Relaxed crystal structures

Na2Rh12Ge7 (P-6), relaxed in r2SCAN:
{"group": "P-6", "cell": {"a": 9.777, "c": 3.909}, "sites": [["Na", "1a", 0, 0, 0], ["Na", "1d", "1/3", "2/3", 0.5], ["Rh", "3j", 0.1006, 0.3914, 0], ["Rh", "3j", 0.3888, 0.2136, 0], ["Rh", "3k", 0.053, 0.7689, 0.5], ["Rh", "3k", 0.5456, 0.1187, 0.5], ["Ge", "1e", "2/3", "1/3", 0], ["Ge", "3j", 0.077, 0.6236, 0], ["Ge", "3k", 0.2621, 0.0437, 0.5]]}

CaRh4Ge6 (I-42m), relaxed in r2SCAN:
{"group": "I-42m", "cell": {"a": 6.549, "c": 8.976}, "sites": [["Ca", "2a", 0, 0, 0], ["Rh", "8i", 0.18, 0.18, 0.4142], ["Ge", "4c", 0, 0.5, 0], ["Ge", "8i", 0.1706, 0.1706, 0.6974]]}

CaRh4Ge6 (I-42m), relaxed in PBEsol:
{"group": "I-42m", "cell": {"a": 6.514, "c": 8.951}, "sites": [["Ca", "2a", 0, 0, 0], ["Rh", "8i", 0.1793, 0.1793, 0.4149], ["Ge", "4c", 0, 0.5, 0], ["Ge", "8i", 0.1715, 0.1715, 0.6982]]}

Rh2SnGe (P21/c), relaxed in r2SCAN:
{"group": "P2_1/c", "cell": {"a": 7.241, "b": 6.483, "c": 5.731, "beta": 89.92}, "sites": [["Rh", "4e", 0.0965, 0.2105, 0.4935], ["Rh", "4e", 0.3337, 0.7172, 0.0088], ["Sn", "4e", 0.3808, 0.0982, 0.2119], ["Ge", "4e", 0.1191, 0.556, 0.2997]]}

Rh2SnGe (P21), relaxed in r2SCAN:
{"group": "P2_1", "cell": {"a": 5.018, "b": 5.025, "c": 5.063, "beta": 87.23}, "sites": [["Rh", "2a", 0.1406, 0.14, 0.8968], ["Rh", "2a", 0.3776, 0.8847, 0.3618], ["Sn", "2a", 0.8373, 0.8626, 0.589], ["Ge", "2a", 0.6686, 0.1816, 0.0815]]}

ZrRh3Ge2 (Pmc21), relaxed in r2SCAN:
{"group": "Pmc2_1", "cell": {"a": 3.849, "b": 7.347, "c": 6.615}, "sites": [["Zr", "2a", 0, 0.4069, 0.025], ["Rh", "2a", 0, 0.8124, 0.1438], ["Ge", "2a", 0, 0.8964, 0.7861], ["Rh", "2b", 0.5, 0.0993, 0.9703], ["Rh", "2b", 0.5, 0.6848, 0.843], ["Ge", "2b", 0.5, 0.6354, 0.2186]]}

KRh2Ge2 (I4/mmm), relaxed in r2SCAN:
{"group": "I4/mmm", "cell": {"a": 4.169, "c": 11.681}, "sites": [["K", "2a", 0, 0, 0], ["Rh", "4d", 0, 0.5, 0.25], ["Ge", "4e", 0, 0, 0.3555]]}
